Relaxed structures from a DFT study of Ga on Al's site in ScAl7N8 (Cm)

They can include metastable forms and reference structures, such as a clean host or a free molecule. Learned potentials proposed many of the starting structures, and made any amorphous part.

A periodic cell (Al27GaN32Sc4), relaxed in r2SCAN:
64
Lattice="-5.0116 6.3218 5.4805 5.0116 6.3218 -5.4805 -5.0257 6.3218 -5.484" pbc="T T T"
Al 0.028 11.04 -8.21
N -0.642 9.485 -7.413
Al -2.525 9.478 -7.318
Ga -2.449 12.645 -7.303
N -0.478 12.645 -7.293
N -2.965 6.323 -5.479
N 1.977 6.323 -5.455
Sc 4.997 6.323 -5.475
Al -4.998 9.486 -5.451
N -3.045 9.483 -5.461
Sc -0.016 9.485 -5.477
N 2.056 9.489 -5.475
N -3.044 15.806 -5.461
Al 0.023 6.323 -5.447
N -2.977 12.645 -5.425
Al -4.998 15.804 -5.45
N -0.599 7.81 -4.492
Al -2.477 7.888 -4.535
Al 2.544 7.923 -4.537
N -5.61 7.998 -4.485
N -5.612 10.969 -4.485
Al -2.476 11.073 -4.523
N -0.592 11.158 -4.483
Al -2.475 14.217 -4.523
N -5.612 14.32 -4.485
N -5.61 17.291 -4.485
N -3.077 4.723 -2.721
N 1.912 4.718 -2.742
Al 0.012 4.757 -2.731
Al -4.983 7.927 -2.73
N -3.077 7.923 -2.721
Al 0.012 7.889 -2.731
N 1.912 7.928 -2.742
Al -4.995 11.046 -2.726
N -3.087 11.048 -2.715
Al 0.024 11.082 -2.723
Al -4.995 14.243 -2.726
N -3.087 14.241 -2.715
N -0.636 6.323 -1.938
N -5.652 9.482 -1.933
N -0.637 12.645 -1.933
Al -2.446 3.159 -1.815
N -0.533 3.16 -1.816
Al -2.522 6.323 -1.836
Al -7.536 9.49 -1.838
Al -2.445 9.486 -1.815
N -0.532 9.485 -1.815
Al -7.463 12.645 -1.821
N -5.546 12.645 -1.817
Al -2.52 12.644 -1.833
Al -4.974 6.323 0.045
N -3.025 6.323 0.028
Sc -0.018 6.323 0.005
Sc -5.027 9.483 0.004
N -2.955 9.479 0.005
Al -2.468 11.044 0.944
Al -7.489 11.08 0.945
Al -2.466 4.727 0.957
N -5.603 7.809 0.997
Al -2.466 7.919 0.957
N -5.611 11.158 0.988
N -3.08 4.76 2.768
Al -4.988 7.885 2.757
N -3.08 7.885 2.768

A periodic cell (Al27GaN32Sc4, charge +2), relaxed in r2SCAN:
64
Lattice="-5.0116 6.3218 5.4805 5.0116 6.3218 -5.4805 -5.0257 6.3218 -5.484" pbc="T T T"
Al 0.034 11.035 -8.221
N -0.669 9.497 -7.416
Al -2.451 9.244 -7.153
N -0.385 12.642 -7.246
Ga -2.255 12.643 -7.049
Sc 0.029 9.479 -5.469
Al -5.011 9.484 -5.445
N -3.059 9.478 -5.433
N 2.096 9.455 -5.446
Al -5.01 15.798 -5.445
N -3.059 15.806 -5.432
N -2.975 12.642 -5.334
Al 2.561 7.806 -4.647
N -0.612 7.804 -4.528
Al -2.481 7.867 -4.508
N -5.617 7.974 -4.489
N -5.595 10.959 -4.48
Al -2.458 11.048 -4.489
N -0.578 11.138 -4.487
Al -2.459 14.236 -4.488
N -5.595 14.323 -4.48
N -5.616 17.308 -4.49
N 1.781 5.431 -2.965
N 1.78 7.192 -2.966
Al -0.075 4.856 -2.758
Al -0.074 7.778 -2.758
N -3.087 4.712 -2.706
Al -4.977 7.926 -2.741
N -3.086 7.928 -2.707
Al -4.967 11.044 -2.742
N -3.066 11.013 -2.71
Al 0.025 11.062 -2.731
Al -4.968 14.24 -2.741
N -3.067 14.27 -2.709
N -0.613 12.641 -1.961
N -0.753 6.318 -1.891
N -5.679 9.464 -1.935
N -5.548 12.642 -1.853
Al -2.495 12.641 -1.913
Al -2.413 3.17 -1.808
N -0.466 3.207 -1.837
Al -2.598 6.32 -1.794
N -0.463 9.43 -1.839
Al -2.411 9.469 -1.81
Al -7.446 12.644 -1.824
Al -7.459 9.728 -1.668
N -3.045 12.64 -0.141
Sc -0.033 6.319 0.006
Sc -4.981 9.482 0.012
N -2.913 9.504 0.031
N -7.965 12.642 -0.006
Al -4.985 12.641 -0.017
Al -4.91 6.32 0.11
N -3.007 6.319 0.085
Al -2.45 11.152 0.833
Al -2.435 4.709 0.963
N -5.59 7.823 0.994
Al -2.435 7.93 0.963
Al -7.493 11.095 0.974
N -5.623 11.157 0.952
N -3.08 4.756 2.765
Al -4.987 7.898 2.75
N -3.081 7.887 2.764
Sc -4.998 6.32 5.458

A periodic cell (Al27GaN32Sc4, charge -2), relaxed in r2SCAN:
64
Lattice="-5.0116 6.3218 5.4805 5.0116 6.3218 -5.4805 -5.0257 6.3218 -5.484" pbc="T T T"
Al 0.008 11.057 -8.24
N -0.661 9.491 -7.453
Al -2.535 9.496 -7.357
Al -2.534 15.793 -7.357
N -0.483 12.644 -7.326
Ga -2.557 12.645 -7.229
Al -4.986 9.502 -5.467
N -3.042 9.492 -5.469
Sc -0.011 9.481 -5.524
N 2.061 9.556 -5.456
Sc -4.756 12.644 -5.46
Al -4.986 15.788 -5.466
N -3.041 15.797 -5.469
Al -2.487 7.874 -4.551
Al 2.544 7.929 -4.612
N -0.608 7.805 -4.532
N -5.601 7.997 -4.534
N -5.604 10.981 -4.525
N -0.609 11.143 -4.516
N -5.604 14.308 -4.525
N -5.601 17.293 -4.535
Al -2.487 11.007 -4.379
Al -2.488 14.282 -4.378
N -3.243 12.644 -4.156
N 1.908 4.664 -2.862
N 1.909 7.982 -2.863
Al 0.039 4.782 -2.766
Al -5.003 7.91 -2.758
Al 0.039 7.864 -2.766
Al -4.934 11.044 -2.777
Al 0.015 11.072 -2.751
Al -4.934 14.245 -2.777
N -3.081 4.774 -2.74
N -3.08 7.871 -2.739
N -3.075 10.813 -2.557
N -3.075 14.478 -2.556
Al -2.603 12.645 -2.111
N -5.672 9.476 -1.973
N -0.673 12.644 -2.014
N -0.624 6.323 -1.949
N -0.499 3.19 -1.827
Al -2.407 3.291 -1.758
Al -2.493 6.322 -1.829
Al -2.407 9.355 -1.759
N -0.499 9.456 -1.826
Al -7.446 12.645 -1.831
N -5.529 12.644 -1.845
N -3.023 12.644 -0.064
Sc -0.064 12.646 -0.07
Al -5.008 6.323 0.008
N -3.062 6.323 0.022
N -2.95 9.412 0.023
Sc -5.022 9.485 -0.044
N -8.007 12.644 -0.027
Al -4.959 12.644 -0.01
Al -2.468 11.038 0.869
Al -7.499 11.093 0.929
N -5.62 11.162 0.948
Al -2.441 4.765 0.957
N -5.621 7.825 0.966
Al -2.441 7.881 0.957
Al -4.997 7.895 2.73
N -3.085 4.775 2.762
N -3.085 7.87 2.762

A periodic cell (Al27GaN32Sc4, charge -4), relaxed in r2SCAN:
64
Lattice="-5.0116 6.3218 5.4805 5.0116 6.3218 -5.4805 -5.0257 6.3218 -5.484" pbc="T T T"
Al -0.136 11.135 -8.167
N -0.65 9.45 -7.461
Al -2.55 9.501 -7.461
Ga -2.799 12.282 -7.338
Al -2.485 15.756 -7.272
Sc 4.964 6.351 -5.454
Al -4.984 9.513 -5.461
N -3.023 9.519 -5.535
Sc -0.04 9.533 -5.528
Al -5.006 15.775 -5.482
N -3.065 15.806 -5.45
Al 0.024 6.322 -5.449
N 2.023 9.485 -5.445
N -2.92 12.716 -5.314
N -0.579 7.845 -4.562
Al -2.463 7.91 -4.622
Al -2.452 11.126 -4.557
Al 2.521 7.911 -4.487
N -5.634 8.033 -4.455
N -5.584 10.971 -4.465
N -0.564 11.19 -4.476
N -5.549 14.274 -4.524
Al -2.448 14.256 -4.493
N -5.594 17.279 -4.529
N -3.075 8.054 -2.896
Al -0.034 7.863 -2.754
Al -4.977 14.225 -2.768
N -3.166 4.656 -2.741
Al 0.016 4.817 -2.665
N 1.872 7.94 -2.734
Al -4.942 8.013 -2.703
Al -4.961 11.039 -2.711
N -3.053 11.073 -2.739
Al 0.08 11.106 -2.729
N -3.082 14.243 -2.68
N -0.966 6.434 -1.998
Al -2.374 9.477 -1.952
N -0.478 9.518 -1.879
Al -2.483 12.653 -1.852
N -0.598 12.676 -1.937
Al -2.487 3.179 -1.8
Al -2.85 6.374 -1.846
N -5.606 9.521 -1.831
Al -7.426 12.575 -1.794
N -5.512 12.632 -1.816
N -0.62 3.139 -1.739
N -4.915 6.441 -1.749
Sc 0.02 6.246 -0.196
N -2.786 9.361 -0.207
N -8.022 12.648 -0.008
N -3.019 12.61 0.023
N -2.991 6.295 0.147
Al -4.92 6.387 0.094
Sc -4.833 9.579 0.212
Al -2.439 10.921 0.884
Al -2.435 4.718 0.984
N -5.573 7.87 1.035
Al -2.405 7.901 0.958
Al -7.548 11.082 0.976
N -5.72 11.255 0.996
N -3.574 10.135 2.079
N -3.033 4.708 2.799
N -3 7.739 2.807
Al -4.89 7.986 2.763

A periodic cell (Al27GaN32Sc4, charge -3, atomic moments summing to 0.5 μB), relaxed in r2SCAN:
64
Lattice="-5.0116 6.3218 5.4805 5.0116 6.3218 -5.4805 -5.0257 6.3218 -5.484" pbc="T T T"
Al 0 11.057 -8.241
Al -2.538 9.505 -7.351
N -0.661 9.491 -7.448
Al -2.537 15.784 -7.351
N -0.484 12.644 -7.321
Ga -2.56 12.645 -7.135
N -3.025 9.426 -5.463
Al -4.963 9.518 -5.471
Sc -0.022 9.476 -5.516
N 2.054 9.56 -5.467
Sc -4.73 12.644 -5.456
Al -4.963 15.771 -5.471
N -3.024 15.864 -5.463
Al 2.549 7.933 -4.625
N -0.596 7.796 -4.517
Al -2.475 7.855 -4.537
N -5.595 7.997 -4.544
N -5.615 10.962 -4.508
N -0.625 11.145 -4.524
N -5.615 14.327 -4.508
N -5.595 17.292 -4.544
Al -2.527 11.017 -4.446
Al -2.527 14.272 -4.446
N -3.264 12.645 -4.07
N 1.921 4.659 -2.886
N 1.921 7.986 -2.886
Al -5.012 7.91 -2.761
Al -4.923 11.043 -2.778
Al -0.001 11.07 -2.759
Al -4.923 14.246 -2.778
N -3.087 4.787 -2.734
Al 0.064 4.788 -2.74
N -3.087 7.859 -2.734
Al 0.064 7.857 -2.74
N -3.07 10.785 -2.574
N -3.07 14.504 -2.574
Al -2.608 12.645 -2.155
N -0.633 6.323 -1.951
N -5.672 9.476 -1.968
N -0.677 12.645 -2.022
N -0.499 3.188 -1.829
Al -2.406 3.301 -1.765
Al -2.491 6.323 -1.821
Al -2.405 9.344 -1.765
N -0.498 9.458 -1.829
Al -7.451 12.644 -1.831
N -5.533 12.645 -1.837
N -3.016 12.645 -0.08
Sc -0.061 12.645 -0.079
Al -5.01 6.323 0.008
N -3.063 6.323 0.029
N -2.958 9.407 0.013
Sc -5.033 9.491 -0.035
N -8.004 12.645 -0.024
Al -4.948 12.645 -0.004
Al -2.462 11.035 0.855
Al -7.487 11.113 0.943
Al -2.44 4.759 0.961
N -5.637 7.822 0.956
Al -2.44 7.887 0.962
N -5.608 11.171 0.963
Al -5.012 7.897 2.721
N -3.095 4.775 2.761
N -3.094 7.87 2.762

A periodic cell (Al27GaN32Sc4), relaxed in r2SCAN:
64
Lattice="-5.0116 6.3218 5.4805 5.0116 6.3218 -5.4805 -5.0257 6.3218 -5.484" pbc="T T T"
Al 0.02 11.042 -8.208
N -0.641 9.478 -7.418
Al -2.523 9.479 -7.324
Al -2.45 12.642 -7.31
N -0.534 12.642 -7.305
Al -2.523 15.807 -7.325
Ga 0.035 6.318 -5.464
N 2.056 6.319 -5.466
Al -4.991 9.481 -5.458
N -3.043 9.484 -5.468
Sc -0.009 9.481 -5.485
N 2.064 9.479 -5.481
N -2.958 12.643 -5.485
Al -4.992 15.804 -5.458
N -3.043 15.801 -5.47
N -0.619 7.846 -4.462
Al -2.493 7.889 -4.534
Al 2.564 7.926 -4.528
N -5.594 7.998 -4.49
N -5.609 10.967 -4.503
Al -2.472 11.077 -4.541
N -0.591 11.152 -4.499
Al -2.472 14.208 -4.54
N -5.61 14.318 -4.502
N -5.595 17.287 -4.489
N -3.085 4.726 -2.718
Al 0.028 4.754 -2.72
N 1.934 4.753 -2.724
Al -4.992 7.92 -2.729
N -3.087 7.916 -2.718
Al 0.027 7.885 -2.721
N 1.935 7.888 -2.723
Al -4.991 11.037 -2.748
N -3.083 11.049 -2.728
Al 0.026 11.078 -2.74
Al -4.992 14.249 -2.746
N -3.082 14.236 -2.727
N -0.628 6.32 -1.934
N -5.654 9.487 -1.942
N -5.566 12.64 -1.885
Al -2.5 12.642 -1.854
N -0.621 12.642 -1.95
Al -2.44 3.158 -1.826
N -0.524 3.156 -1.82
Al -2.514 6.321 -1.841
Al -2.441 9.484 -1.826
N -0.525 9.487 -1.822
Al -7.477 12.642 -1.833
Al -4.987 6.32 0.025
N -3.032 6.321 0.017
Sc -0.005 6.321 0.001
Sc -5.019 9.475 -0.009
N -2.947 9.486 -0.001
N -7.976 12.641 -0.003
Sc -0.019 12.641 -0.004
Al -2.465 4.725 0.942
Al -2.466 7.917 0.943
Al -7.503 11.072 0.946
N -5.602 7.808 0.983
Al -2.448 11.037 0.952
N -5.628 11.107 1.016
Al -4.985 7.885 2.742
N -3.081 4.751 2.752
N -3.081 7.89 2.754

A periodic cell (Al27GaN32Sc4, charge +2), relaxed in r2SCAN:
64
Lattice="-5.0116 6.3218 5.4805 5.0116 6.3218 -5.4805 -5.0257 6.3218 -5.484" pbc="T T T"
Al 0.032 11.054 -8.173
N -0.601 9.478 -7.354
Al -2.498 9.471 -7.331
Al -2.426 12.645 -7.297
N -0.534 12.645 -7.306
N -2.969 9.434 -5.457
N 1.973 9.437 -5.489
Al -4.963 9.47 -5.479
N -2.928 12.645 -5.475
Al -4.963 15.82 -5.479
N -2.968 15.856 -5.457
Sc -0.105 9.313 -5.41
Sc -5.01 12.644 -5.349
Al -2.438 11.062 -4.559
N -0.553 11.087 -4.554
Al -2.438 14.226 -4.559
Al -2.634 7.783 -4.531
Al 2.6 7.947 -4.523
N -5.567 8.014 -4.475
N -5.637 10.906 -4.521
N -5.636 14.384 -4.521
N -5.566 17.276 -4.474
N -0.695 5.463 -4.354
N -0.695 7.185 -4.354
Al -4.984 10.995 -2.795
N -3.077 11.045 -2.76
Al 0.06 11.058 -2.782
N -3.077 14.244 -2.76
Al -4.984 14.294 -2.794
N -3.077 4.748 -2.706
N 1.941 4.758 -2.729
Al -4.979 7.913 -2.693
N -3.077 7.898 -2.705
N 1.941 7.888 -2.729
Al 0.053 4.846 -2.605
Al 0.053 7.8 -2.606
N -0.583 12.645 -2.055
N -5.567 12.644 -1.993
Al -2.428 12.645 -1.969
N -0.528 3.182 -1.868
Al -7.509 9.497 -1.851
N -5.612 9.489 -1.875
N -0.527 9.463 -1.867
Al -7.511 12.644 -1.878
Al -2.469 3.161 -1.83
Al -2.514 6.323 -1.781
N -0.624 6.323 -1.76
Al -2.468 9.485 -1.83
Ga -4.708 12.644 -0.315
N -8.114 12.645 -0.088
Sc -0.144 12.645 -0.054
Al -4.978 6.322 0.009
N -3.047 6.323 0.04
N -3.039 9.53 -0.008
N -2.822 12.645 -0.048
Sc -5.117 9.653 0.071
Al -2.5 4.704 0.918
N -5.564 7.879 0.927
Al -2.5 7.942 0.918
Al -7.646 11.184 0.95
Al -2.411 11.02 0.957
N -3.062 4.73 2.734
Al -4.951 7.909 2.698
N -3.062 7.915 2.734

A periodic cell (Al27GaN32Sc4, charge -2), relaxed in r2SCAN:
64
Lattice="-5.0116 6.3218 5.4805 5.0116 6.3218 -5.4805 -5.0257 6.3218 -5.484" pbc="T T T"
Al -0.035 11.045 -8.187
N -0.658 9.467 -7.419
Al -2.529 9.478 -7.346
Al -2.461 12.648 -7.324
N -0.558 12.656 -7.303
Al -2.529 15.803 -7.321
Sc 4.824 6.349 -5.504
N 2.559 6.444 -5.52
Sc -0.005 9.384 -5.493
N -2.996 9.466 -5.474
N 2.074 9.487 -5.477
Sc -5.001 12.644 -5.453
N -2.929 12.639 -5.486
N -3.135 15.764 -5.513
Al -4.933 9.483 -5.415
Al -2.483 7.811 -4.557
Al -2.437 11.062 -4.557
N -0.561 11.103 -4.552
Al -2.433 14.247 -4.573
N -0.596 7.704 -4.508
Al 2.666 7.981 -4.519
N -5.582 10.967 -4.489
N -5.612 14.317 -4.523
N -5.577 17.261 -4.479
N -5.499 8.061 -4.41
Al 0.028 7.841 -2.762
N -3.062 11.058 -2.75
Al 0.053 11.052 -2.791
Al -5.002 14.251 -2.771
N -3.073 14.252 -2.759
Al -0.012 4.717 -2.678
N 1.916 4.759 -2.748
Al -4.962 7.943 -2.672
N -3.058 7.9 -2.713
N 1.94 7.887 -2.743
Al -4.989 11.069 -2.694
N -3.184 4.733 -2.632
N -0.553 12.626 -2.063
N -5.647 12.688 -1.99
N -0.618 6.311 -1.895
N -5.665 9.5 -1.907
N -0.526 9.469 -1.882
Al -2.428 12.664 -1.898
Al -2.427 3.167 -1.831
Al -2.509 6.306 -1.827
Al -2.431 9.482 -1.845
Al -7.517 12.647 -1.841
N -0.506 3.11 -1.74
Al -4.981 6.317 0.016
N -3.027 6.314 0.024
N -2.871 9.463 -0.021
Al -0.025 9.471 -0.014
Sc -4.992 9.647 0.03
Ga -4.915 12.347 -0.005
N -8.062 12.612 -0.026
Al -2.44 4.725 0.938
N -5.566 7.823 0.927
Al -2.46 7.914 0.933
Al -2.487 11.1 0.869
Al -7.698 11.029 0.98
N -5.946 10.858 1.27
N -3.071 4.732 2.73
Al -4.979 7.9 2.695
N -3.093 7.911 2.729

A periodic cell (Al27GaN32Sc4, charge -4), relaxed in r2SCAN:
64
Lattice="-5.0116 6.3218 5.4805 5.0116 6.3218 -5.4805 -5.0257 6.3218 -5.484" pbc="T T T"
Al -0.132 11.081 -8.197
N -0.657 9.458 -7.429
Al -2.526 9.458 -7.268
N -0.57 12.698 -7.267
Al -2.447 12.685 -7.247
N -3.203 15.795 -5.577
Sc 4.821 6.347 -5.502
N 2.305 6.412 -5.52
Sc 0.066 9.384 -5.541
N 2.129 9.507 -5.532
Sc -5.015 12.644 -5.491
Al -4.91 9.455 -5.353
N -2.978 9.476 -5.39
N -2.938 12.702 -5.426
Al 2.616 7.972 -4.554
N -0.541 11.094 -4.564
N -5.629 14.341 -4.575
Al -2.481 7.845 -4.53
N -0.607 7.753 -4.501
N -5.562 10.964 -4.486
Al -2.427 11.102 -4.541
Al -2.36 14.381 -4.528
N -5.681 17.289 -4.497
N -5.553 8.018 -4.382
Al 0.082 4.628 -2.815
Al 0.028 7.832 -2.767
Al 0.052 11.055 -2.796
Al -4.967 14.291 -2.828
N -3.06 14.284 -2.761
N -3.072 7.926 -2.707
N 1.935 7.897 -2.743
Al -4.998 11.086 -2.691
N -3.069 11.075 -2.732
N -3.316 4.85 -2.645
N 2.055 4.768 -2.568
Al -4.977 7.949 -2.643
Al -2.252 3.287 -2.079
N -5.581 12.738 -2.086
N -0.62 6.25 -1.978
N -0.592 12.608 -2.039
N -5.646 9.509 -1.9
N -0.553 9.473 -1.901
Al -2.478 12.699 -1.893
Al -2.522 6.316 -1.847
Al -7.523 9.503 -1.846
Al -2.457 9.5 -1.833
Al -7.432 12.645 -1.833
N -0.34 3.026 -1.625
Al -4.941 6.306 0.007
N -2.989 6.315 0.017
N -2.906 9.474 -0.034
Al -0.07 9.507 -0.035
N -8.072 12.646 -0.012
Ga -5.042 12.337 0.116
Sc -5.05 9.738 0.159
Al -2.416 4.716 0.914
N -5.497 7.765 0.933
Al -2.476 7.936 0.925
Al -7.675 11.021 0.956
Al -2.645 11.087 0.978
N -6.341 10.121 1.752
N -3.062 4.748 2.717
Al -4.942 7.888 2.719
N -3.05 7.893 2.744

A periodic cell (Al27GaN32Sc4, charge -4, atomic moments summing to 1 μB), relaxed in r2SCAN:
64
Lattice="-5.0116 6.3218 5.4805 5.0116 6.3218 -5.4805 -5.0257 6.3218 -5.484" pbc="T T T"
Al -0.102 11.075 -8.213
N -0.673 9.473 -7.441
Al -2.544 9.466 -7.292
Al -2.463 12.68 -7.282
N -0.581 12.673 -7.286
N -3.206 15.775 -5.56
N -3.067 6.336 -5.475
N 2.366 6.431 -5.509
Sc 4.821 6.353 -5.508
Sc 0.067 9.394 -5.549
N 2.135 9.517 -5.528
Sc -5.011 12.637 -5.491
N -2.938 12.687 -5.453
N -2.973 9.485 -5.405
Al -4.901 9.473 -5.315
Al -2.416 11.101 -4.552
N -0.535 11.095 -4.569
N -5.632 14.314 -4.551
N -0.598 7.764 -4.519
Al -2.475 7.852 -4.532
Al 2.639 7.989 -4.546
Al -2.361 14.36 -4.531
N -5.663 17.279 -4.502
N -5.537 8.03 -4.372
N -5.555 10.989 -4.438
Al 0.035 4.62 -2.761
Al 0.018 7.839 -2.78
N 1.921 7.9 -2.751
Al 0.043 11.057 -2.795
Al -4.983 14.279 -2.804
N -3.076 14.265 -2.755
N -3.289 4.838 -2.655
N -3.069 7.93 -2.7
N -3.043 11.078 -2.749
N 1.986 4.766 -2.646
Al -4.978 7.942 -2.641
Al -4.968 11.079 -2.626
Al -2.258 3.264 -2.054
N -0.626 6.256 -1.979
N -0.585 12.622 -2.049
N -5.604 12.737 -2
Al -2.523 6.318 -1.85
N -5.676 9.49 -1.921
N -0.557 9.469 -1.893
Al -2.464 12.692 -1.89
Al -7.538 9.501 -1.839
Al -2.468 9.51 -1.817
Al -7.47 12.642 -1.811
N -0.344 3.035 -1.583
Al -4.944 6.302 -0.004
N -2.989 6.313 0.012
N -2.902 9.473 -0.012
Al -0.068 9.488 -0.025
Ga -4.983 12.358 0.017
Sc -5.103 9.784 0.112
Al -2.412 4.724 0.93
N -5.501 7.761 0.909
Al -2.488 7.931 0.932
Al -7.634 11.016 0.947
Al -2.587 11.087 0.924
N -6.316 10.081 1.781
N -3.075 4.75 2.725
Al -4.961 7.916 2.699
N -3.064 7.893 2.744

A periodic cell (Al27GaN32Sc4, charge -3, atomic moments summing to 0.5 μB), relaxed in r2SCAN:
64
Lattice="-5.0116 6.3218 5.4805 5.0116 6.3218 -5.4805 -5.0257 6.3218 -5.484" pbc="T T T"
Al -0.117 11.076 -8.195
N -0.677 9.469 -7.434
Al -2.546 9.46 -7.288
Al -2.465 12.677 -7.281
N -0.585 12.684 -7.279
N -3.188 15.78 -5.56
N 2.307 6.412 -5.522
Sc 4.857 6.356 -5.501
Sc 0.063 9.405 -5.545
N 2.131 9.508 -5.539
N -2.946 12.675 -5.454
N -2.984 9.473 -5.406
Al -4.915 9.464 -5.345
Al 2.622 7.979 -4.558
N -0.545 11.1 -4.554
Al -2.468 7.845 -4.53
N -0.593 7.768 -4.509
N -5.569 10.979 -4.477
Al -2.43 11.091 -4.543
N -5.633 14.328 -4.55
Al -2.381 14.331 -4.547
N -5.65 17.29 -4.503
N -5.548 8.019 -4.386
Al 0.024 7.847 -2.769
N 1.931 7.9 -2.752
Al 0.051 11.056 -2.788
Al -4.974 14.285 -2.802
N -3.061 14.277 -2.768
Al 0.044 4.644 -2.745
N 1.988 4.761 -2.652
N -3.073 7.925 -2.706
Al -4.993 11.08 -2.695
N -3.069 11.075 -2.732
N -3.306 4.831 -2.631
Al -4.982 7.945 -2.645
Al -2.258 3.274 -2.065
N -0.626 6.266 -1.974
N -0.583 12.614 -2.029
N -5.567 12.722 -1.995
N -5.65 9.512 -1.893
N -0.552 9.472 -1.886
Al -2.462 12.696 -1.899
Al -2.529 6.319 -1.843
Al -7.53 9.495 -1.847
Al -2.458 9.499 -1.83
Al -7.446 12.64 -1.827
N -0.351 3.034 -1.622
Al -4.955 6.307 0.005
N -3.001 6.319 0.016
Sc 0.007 6.325 -0.008
N -2.918 9.482 -0.02
Al -0.056 9.491 -0.027
N -8.033 12.617 0.003
Sc -5.062 9.725 0.145
Ga -4.956 12.411 0.052
Al -2.426 4.72 0.915
N -5.516 7.771 0.931
Al -2.483 7.93 0.93
Al -2.57 11.086 0.934
Al -7.711 11.005 0.993
N -6.294 10.191 1.735
N -3.062 4.747 2.724
Al -4.95 7.888 2.716
N -3.057 7.882 2.747

A periodic cell (Al27GaN32Sc4, charge -1, atomic moments summing to 0.6 μB), relaxed in r2SCAN:
64
Lattice="-5.0116 6.3218 5.4805 5.0116 6.3218 -5.4805 -5.0257 6.3218 -5.484" pbc="T T T"
Al 0.03 11.04 -8.194
N -0.672 9.499 -7.43
Al -2.537 9.485 -7.321
Al -2.453 12.639 -7.309
N -0.542 12.638 -7.303
Al -2.528 15.807 -7.327
N -3.021 6.334 -5.494
Ga 0.074 6.509 -5.533
Sc 0.008 9.346 -5.504
Al -5.008 9.482 -5.479
N -3.075 9.489 -5.475
N 2.106 9.488 -5.481
N -2.946 12.641 -5.482
N -3.022 15.814 -5.465
Sc -5.021 12.645 -5.443
Al -4.97 15.798 -5.426
Al -2.452 11.059 -4.551
Al -2.457 14.214 -4.55
Al -2.565 7.897 -4.51
Al 2.571 7.919 -4.544
N -5.58 8.007 -4.482
N -5.613 10.952 -4.516
N -0.575 11.123 -4.524
N -5.597 14.324 -4.467
N -5.569 17.265 -4.464
N -0.743 7.884 -4.327
Al -5.003 11.016 -2.764
Al 0.019 11.062 -2.761
N -3.072 4.734 -2.717
Al 0.021 4.786 -2.746
N 1.928 4.76 -2.725
Al -5.006 7.914 -2.714
N -3.121 7.915 -2.675
Al 0.007 7.897 -2.673
N 1.926 7.885 -2.727
N -3.082 11.039 -2.732
Al -4.987 14.231 -2.669
N -3.062 14.234 -2.746
N -5.631 12.583 -1.962
N -0.609 12.643 -1.993
N -0.525 3.165 -1.852
N -0.626 6.319 -1.89
N -5.662 9.477 -1.937
Al -2.485 12.64 -1.864
Al -2.439 3.155 -1.828
Al -2.512 6.324 -1.821
Al -2.443 9.482 -1.807
N -0.526 9.501 -1.775
Al -7.508 12.631 -1.841
Al -4.989 6.305 0.028
N -3.034 6.323 0.03
Sc -5.028 9.538 0
N -2.951 9.483 0.016
N -2.808 12.608 0.017
Sc -0.095 12.63 -0.013
Al -2.469 4.723 0.943
Al -7.485 11.117 0.934
N -5.589 7.826 0.955
Al -2.455 7.917 0.955
Al -2.421 11.024 0.964
N -5.6 11.225 0.976
N -3.1 4.733 2.744
Al -4.984 7.891 2.719
N -3.09 7.896 2.751

A periodic cell (Al27GaN32Sc4), relaxed in r2SCAN:
64
Lattice="-5.0116 6.3218 5.4805 5.0116 6.3218 -5.4805 -5.0257 6.3218 -5.484" pbc="T T T"
Al 0.021 11.033 -8.215
N -0.641 9.477 -7.421
Al -2.523 9.483 -7.331
Al -2.46 12.638 -7.304
N -0.552 12.591 -7.272
Al -2.54 15.812 -7.32
N -2.951 6.325 -5.486
Al 0.026 6.322 -5.46
N 1.975 6.319 -5.467
Al -4.988 9.494 -5.47
N -3.036 9.484 -5.469
Sc -0.012 9.49 -5.486
N 2.055 9.491 -5.487
N -2.965 12.645 -5.478
Al -4.994 15.808 -5.451
N -3.045 15.807 -5.46
N -5.632 8.003 -4.55
N -0.573 7.813 -4.499
Al -2.453 7.889 -4.548
Al 2.53 7.92 -4.543
N -5.605 10.971 -4.495
Al -2.474 11.079 -4.536
N -0.594 11.153 -4.486
Al -2.473 14.211 -4.537
N -5.61 14.32 -4.494
N -5.608 17.297 -4.492
N -3.082 4.731 -2.726
Al 0.028 4.76 -2.738
N 1.932 4.754 -2.728
Ga -4.983 7.917 -2.729
N -3.011 7.917 -2.728
Al 0.029 7.885 -2.735
N 1.94 7.888 -2.723
N -3.083 11.049 -2.724
Al -4.991 11.059 -2.736
Al 0.026 11.087 -2.731
Al -4.991 14.245 -2.736
N -3.083 14.24 -2.725
N -0.617 6.32 -1.937
N -5.677 9.535 -1.915
N -0.634 12.646 -1.937
Al -2.442 3.163 -1.828
N -0.525 3.165 -1.832
Al -2.498 6.315 -1.839
Al -2.425 9.492 -1.823
N -0.511 9.487 -1.82
Al -7.46 12.646 -1.833
Al -2.516 12.646 -1.842
N -5.544 12.652 -1.829
Al -4.984 6.315 0.039
N -3.028 6.324 0.015
Sc -0.009 6.326 0.003
Sc -5.02 9.484 0.004
N -2.946 9.485 -0.005
Sc 0 12.64 -0.007
Al -2.464 4.727 0.945
Al -2.466 7.92 0.944
Al -7.483 11.081 0.943
Al -2.464 11.05 0.944
N -5.603 7.808 0.985
N -5.601 11.159 0.985
Al -4.988 7.884 2.745
N -3.081 4.762 2.754
N -3.08 7.89 2.755
